Relaxed structures: P4/mmm TiAl(101) on Pm-3m Ca3PN(100)

7 cells of TiAl(101) on 4 of Ca3PN(100), with [10-1] along [001]; the film is strained by −4.3% and −4.8% in the plane and +1.8% along its normal. The learned potential PET-MAD placed the film on the substrate, for up to three pairs of terminations. DFT then relaxed up to 6 Å on each side of the interface, with the rest of the substrate held and the rest of the film rigid, and the same atoms of each slab alone.

The interface (35 Al, 60 Ca, 20 N, 20 P and 35 Ti atoms), relaxed in r2SCAN+rVV10:
170
Lattice="0 4.6974 0 -18.7897 0 0 0 0 48" pbc="T T F"
N -11.833 2.343 6.647
N -2.438 2.343 6.647
Ca -12.436 4.697 6.553
Ca -3.041 4.697 6.553
Ca -9.737 2.348 7.016
Ca -0.342 2.348 7.016
P -18.61 0.001 8.824
P -9.216 0.001 8.824
Ca -16.107 2.347 8.838
Ca -12.407 2.346 8.844
Ca -6.713 2.347 8.838
Ca -3.012 2.346 8.844
P -14.129 4.694 9.126
P -4.734 4.694 9.126
Ca -9.404 2.345 10.931
Ca -0.01 2.345 10.931
N -16.419 2.346 11.102
N -11.75 2.347 11.147
N -7.024 2.346 11.102
N -2.355 2.347 11.147
Ca -16.475 4.695 11.128
Ca -11.672 4.695 11.109
Ca -7.08 4.695 11.128
Ca -2.278 4.695 11.109
Ca -14.091 2.343 11.412
Ca -4.696 2.343 11.412
P -14.092 0 13.483
P -9.395 0 13.483
P -4.697 0 13.483
P 0 0 13.483
Ca -16.441 2.349 13.483
Ca -11.744 2.349 13.483
Ca -7.046 2.349 13.483
Ca -2.349 2.349 13.483
Ca -16.441 0 15.832
Ca -11.744 0 15.832
Ca -7.046 0 15.832
Ca -2.349 0 15.832
N -16.441 2.349 15.832
Ca -14.092 2.349 15.832
N -11.744 2.349 15.832
Ca -9.395 2.349 15.832
N -7.046 2.349 15.832
Ca -4.697 2.349 15.832
N -2.349 2.349 15.832
Ca 0 2.349 15.832
P -14.092 0 18.18
P -9.395 0 18.18
P -4.697 0 18.18
P 0 0 18.18
Ca -16.441 2.349 18.18
Ca -11.744 2.349 18.18
Ca -7.046 2.349 18.18
Ca -2.349 2.349 18.18
Ca -16.441 0 20.529
Ca -11.744 0 20.529
Ca -7.046 0 20.529
Ca -2.349 0 20.529
N -16.441 2.349 20.529
Ca -14.092 2.349 20.529
N -11.744 2.349 20.529
Ca -9.395 2.349 20.529
N -7.046 2.349 20.529
Ca -4.697 2.349 20.529
N -2.349 2.349 20.529
Ca 0 2.349 20.529
P -14.092 0 22.878
P -9.395 0 22.878
P -4.697 0 22.878
P 0 0 22.878
Ca -16.441 2.349 22.878
Ca -11.744 2.349 22.878
Ca -7.046 2.349 22.878
Ca -2.349 2.349 22.878
Ca -18.783 2.352 24.954
Ca -9.401 2.35 24.997
Ca -16.379 0.004 25.138
N -7.066 2.347 25.218
N -16.444 2.353 25.158
Ca -7.029 4.695 25.182
Ca -2.383 0.001 25.332
N -11.704 2.346 25.421
N -2.324 2.349 25.403
Ca -14.083 2.352 25.445
Ca -11.784 4.695 25.38
Ca -4.703 2.349 25.45
P -18.744 0.002 27.106
P -9.315 4.687 27.248
Ca -16.752 2.356 27.398
P -14.389 0.021 27.502
P -5.049 0.007 27.546
Ca -7.399 2.338 27.467
Ca -11.144 2.332 27.725
Ca -1.657 2.346 27.676
Ca -4.686 2.362 29.394
Ca -17.146 0.017 29.492
Ca -14.271 2.388 29.474
Ca -7.409 4.689 29.605
N -16.618 2.363 29.839
N -7.079 2.33 30.278
Ti -16.596 2.401 31.672
Ti -8.401 2.384 31.74
Al -12.569 0.116 31.828
Al -1.855 0.104 31.774
Al -9.843 0.077 31.994
Al -4.543 0.088 31.957
Ti -5.944 2.423 32.091
Al -15.214 0.079 32.172
Ti -0.52 2.429 32.16
Ti -11.214 2.462 32.18
Al -17.95 0.059 32.324
Ti -3.177 2.459 32.313
Ti -13.841 2.447 32.424
Al -7.226 0.026 32.488
Ti -11.19 0.823 34.428
Al -9.83 3.233 34.409
Ti -13.875 0.792 34.526
Ti -3.161 0.78 34.451
Ti -0.495 0.833 34.524
Al -17.924 3.191 34.469
Al -15.262 3.196 34.516
Al -7.189 3.205 34.525
Al -4.518 3.178 34.517
Al -1.81 3.169 34.523
Ti -5.829 0.846 34.566
Ti -16.576 0.883 34.555
Ti -8.542 0.929 34.577
Al -12.502 3.172 34.562
Al -17.913 1.621 36.865
Al -15.229 1.621 36.865
Al -12.545 1.621 36.865
Al -9.861 1.621 36.865
Al -7.176 1.621 36.865
Al -4.492 1.621 36.865
Al -1.808 1.621 36.865
Ti -16.571 3.97 36.865
Ti -13.887 3.97 36.865
Ti -11.203 3.97 36.865
Ti -8.518 3.97 36.865
Ti -5.834 3.97 36.865
Ti -3.15 3.97 36.865
Ti -0.466 3.97 36.865
Al -17.913 0.06 39.205
Al -15.228 0.06 39.205
Al -12.544 0.06 39.205
Al -9.86 0.06 39.205
Al -7.176 0.06 39.205
Al -4.492 0.06 39.205
Al -1.807 0.06 39.205
Ti -16.571 2.411 39.204
Ti -13.887 2.411 39.204
Ti -11.203 2.411 39.204
Ti -8.518 2.411 39.204
Ti -5.834 2.411 39.204
Ti -3.15 2.411 39.204
Ti -0.466 2.411 39.204
Ti -16.569 0.822 41.515
Ti -13.885 0.822 41.515
Ti -11.2 0.822 41.515
Ti -8.516 0.822 41.515
Ti -5.832 0.822 41.515
Ti -3.148 0.822 41.515
Ti -0.463 0.822 41.515
Al -17.911 3.184 41.684
Al -15.227 3.184 41.684
Al -12.543 3.184 41.684
Al -9.858 3.184 41.684
Al -7.174 3.184 41.684
Al -4.49 3.184 41.684
Al -1.806 3.184 41.684

The strained slab of P4/mmm TiAl(101) alone (35 Al and 35 Ti atoms), relaxed in r2SCAN+rVV10:
70
Lattice="0 4.6974 0 -18.7897 0 0 0 0 23.04" pbc="T T F"
Al -17.842 0.063 6.703
Al -15.158 0.063 6.703
Al -12.474 0.063 6.703
Al -9.789 0.063 6.703
Al -7.105 0.063 6.703
Al -4.421 0.063 6.703
Al -1.737 0.063 6.703
Ti -16.5 2.418 6.899
Ti -13.816 2.418 6.899
Ti -11.132 2.418 6.899
Ti -8.447 2.418 6.899
Ti -5.763 2.418 6.899
Ti -3.079 2.418 6.899
Ti -0.395 2.418 6.899
Ti -16.499 0.82 9.167
Ti -13.815 0.82 9.167
Ti -11.131 0.82 9.167
Ti -8.447 0.82 9.167
Ti -5.762 0.82 9.167
Ti -3.078 0.82 9.167
Ti -0.394 0.82 9.167
Al -17.842 3.181 9.177
Al -15.157 3.181 9.177
Al -12.473 3.181 9.177
Al -9.789 3.181 9.177
Al -7.105 3.181 9.177
Al -4.42 3.181 9.177
Al -1.736 3.181 9.177
Al -17.841 1.618 11.519
Al -15.157 1.618 11.519
Al -12.473 1.618 11.519
Al -9.789 1.618 11.519
Al -7.105 1.618 11.519
Al -4.42 1.618 11.519
Al -1.736 1.618 11.519
Ti -16.499 3.966 11.519
Ti -13.815 3.966 11.519
Ti -11.131 3.966 11.519
Ti -8.447 3.966 11.519
Ti -5.762 3.966 11.519
Ti -3.078 3.966 11.519
Ti -0.394 3.966 11.519
Al -17.841 0.057 13.859
Al -15.157 0.057 13.859
Al -12.472 0.057 13.859
Al -9.788 0.057 13.859
Al -7.104 0.057 13.859
Al -4.42 0.057 13.859
Al -1.735 0.057 13.859
Ti -16.499 2.408 13.857
Ti -13.815 2.408 13.857
Ti -11.131 2.408 13.857
Ti -8.447 2.408 13.857
Ti -5.762 2.408 13.857
Ti -3.078 2.408 13.857
Ti -0.394 2.408 13.857
Ti -16.497 0.818 16.169
Ti -13.813 0.818 16.169
Ti -11.129 0.818 16.169
Ti -8.444 0.818 16.169
Ti -5.76 0.818 16.169
Ti -3.076 0.818 16.169
Ti -0.392 0.818 16.169
Al -17.84 3.181 16.338
Al -15.155 3.181 16.338
Al -12.471 3.181 16.338
Al -9.787 3.181 16.338
Al -7.103 3.181 16.338
Al -4.418 3.181 16.338
Al -1.734 3.181 16.338

The interface (35 Al, 60 Ca, 20 N, 20 P and 35 Ti atoms), relaxed in r2SCAN+rVV10:
170
Lattice="0 4.6974 0 -18.7897 0 0 0 0 50.4" pbc="T T F"
Ca -11.387 2.349 7.669
Ca -1.992 2.349 7.669
P -9.782 4.691 8.033
P -0.387 4.691 8.033
Ca -16.554 4.694 9.312
Ca -7.16 4.694 9.312
Ca -18.685 2.343 9.789
Ca -9.29 2.343 9.789
N -11.901 2.345 9.924
N -2.506 2.345 9.924
N -16.365 2.348 9.959
N -6.971 2.348 9.959
Ca -11.622 4.695 10.19
Ca -2.227 4.695 10.19
Ca -14.142 2.348 10.521
Ca -4.748 2.348 10.521
Ca -16.659 2.348 12.267
Ca -7.264 2.348 12.267
P -13.99 0.002 12.443
P -4.595 0.002 12.443
Ca -11.607 2.346 12.365
Ca -2.212 2.346 12.365
P -9.451 0.003 12.471
P -0.056 0.003 12.471
Ca -16.441 0 14.669
Ca -11.744 0 14.669
Ca -7.046 0 14.669
Ca -2.349 0 14.669
N -16.441 2.349 14.669
Ca -14.092 2.349 14.669
N -11.744 2.349 14.669
Ca -9.395 2.349 14.669
N -7.046 2.349 14.669
Ca -4.697 2.349 14.669
N -2.349 2.349 14.669
Ca 0 2.349 14.669
P -14.092 0 17.018
P -9.395 0 17.018
P -4.697 0 17.018
P 0 0 17.018
Ca -16.441 2.349 17.018
Ca -11.744 2.349 17.018
Ca -7.046 2.349 17.018
Ca -2.349 2.349 17.018
Ca -16.441 0 19.366
Ca -11.744 0 19.366
Ca -7.046 0 19.366
Ca -2.349 0 19.366
N -16.441 2.349 19.366
Ca -14.092 2.349 19.366
N -11.744 2.349 19.366
Ca -9.395 2.349 19.366
N -7.046 2.349 19.366
Ca -4.697 2.349 19.366
N -2.349 2.349 19.366
Ca 0 2.349 19.366
P -14.092 0 21.715
P -9.395 0 21.715
P -4.697 0 21.715
P 0 0 21.715
Ca -16.441 2.349 21.715
Ca -11.744 2.349 21.715
Ca -7.046 2.349 21.715
Ca -2.349 2.349 21.715
Ca -16.441 0 24.064
Ca -11.744 0 24.064
Ca -7.046 0 24.064
Ca -2.349 0 24.064
N -16.441 2.349 24.064
Ca -14.092 2.349 24.064
N -11.744 2.349 24.064
Ca -9.395 2.349 24.064
N -7.046 2.349 24.064
Ca -4.697 2.349 24.064
N -2.349 2.349 24.064
Ca 0 2.349 24.064
P -9.262 4.651 26.242
P -4.769 4.69 26.209
P -14.139 0.014 26.274
Ca -6.717 2.334 26.328
Ca -16.207 2.358 26.338
P -18.58 4.684 26.397
Ca -12.123 2.373 26.527
Ca -2.853 2.352 26.681
Ca -9.441 2.294 27.901
Ca -0.057 2.329 28.148
Ca -16.212 0.007 28.415
Ca -6.841 4.659 28.402
N -7.214 2.296 28.643
N -16.485 2.344 28.704
N -11.585 2.318 28.864
N -2.329 2.346 29.008
Ca -13.834 2.264 29.395
Ca -11.434 4.651 29.7
Ca -2.02 4.683 29.816
Ca -4.529 2.303 29.928
Ca -7.807 2.338 30.758
Ca -16.719 2.516 30.869
P -14.348 4.582 31.114
P -5.959 4.591 31.239
Al -11.378 2.982 32.904
Al -0.611 3.013 32.906
Al -3.269 3.024 32.986
Ti -12.777 0.66 33.125
Al -14.126 2.964 33.06
Ti -4.609 0.694 33.215
Al -5.978 2.976 33.182
Ti -15.448 0.638 33.284
Ti -7.326 0.626 33.325
Ti -1.941 0.683 33.346
Ti -18.146 0.636 33.402
Ti -10.081 0.614 33.355
Al -8.74 2.951 33.381
Al -16.791 2.956 33.548
Ti -12.735 3.696 35.505
Ti -4.652 3.677 35.526
Ti -2.002 3.655 35.523
Al -8.702 1.346 35.627
Al -5.999 1.348 35.616
Al -3.336 1.335 35.624
Al -14.065 1.367 35.581
Al -11.419 1.356 35.582
Ti -15.382 3.704 35.65
Ti -10.078 3.691 35.618
Ti -7.338 3.685 35.629
Al -16.752 1.346 35.669
Al -0.66 1.34 35.664
Ti -18.136 3.684 35.667
Ti -18.097 2.146 37.96
Ti -15.413 2.146 37.96
Ti -12.729 2.146 37.96
Ti -10.045 2.146 37.96
Ti -7.36 2.146 37.96
Ti -4.676 2.146 37.96
Ti -1.992 2.146 37.96
Al -16.755 4.495 37.96
Al -14.071 4.495 37.96
Al -11.387 4.495 37.96
Al -8.703 4.495 37.96
Al -6.018 4.495 37.96
Al -3.334 4.495 37.96
Al -0.65 4.495 37.96
Ti -18.097 0.588 40.298
Ti -15.413 0.588 40.298
Ti -12.729 0.588 40.298
Ti -10.045 0.588 40.298
Ti -7.36 0.588 40.298
Ti -4.676 0.588 40.298
Ti -1.992 0.588 40.298
Al -16.755 2.934 40.299
Al -14.07 2.934 40.299
Al -11.386 2.934 40.299
Al -8.702 2.934 40.299
Al -6.018 2.934 40.299
Al -3.333 2.934 40.299
Al -0.649 2.934 40.299
Ti -18.095 3.696 42.61
Ti -15.411 3.696 42.61
Ti -12.726 3.696 42.61
Ti -10.042 3.696 42.61
Ti -7.358 3.696 42.61
Ti -4.674 3.696 42.61
Ti -1.99 3.696 42.61
Al -16.753 1.361 42.779
Al -14.069 1.361 42.779
Al -11.385 1.361 42.779
Al -8.7 1.361 42.779
Al -6.016 1.361 42.779
Al -3.332 1.361 42.779
Al -0.648 1.361 42.779
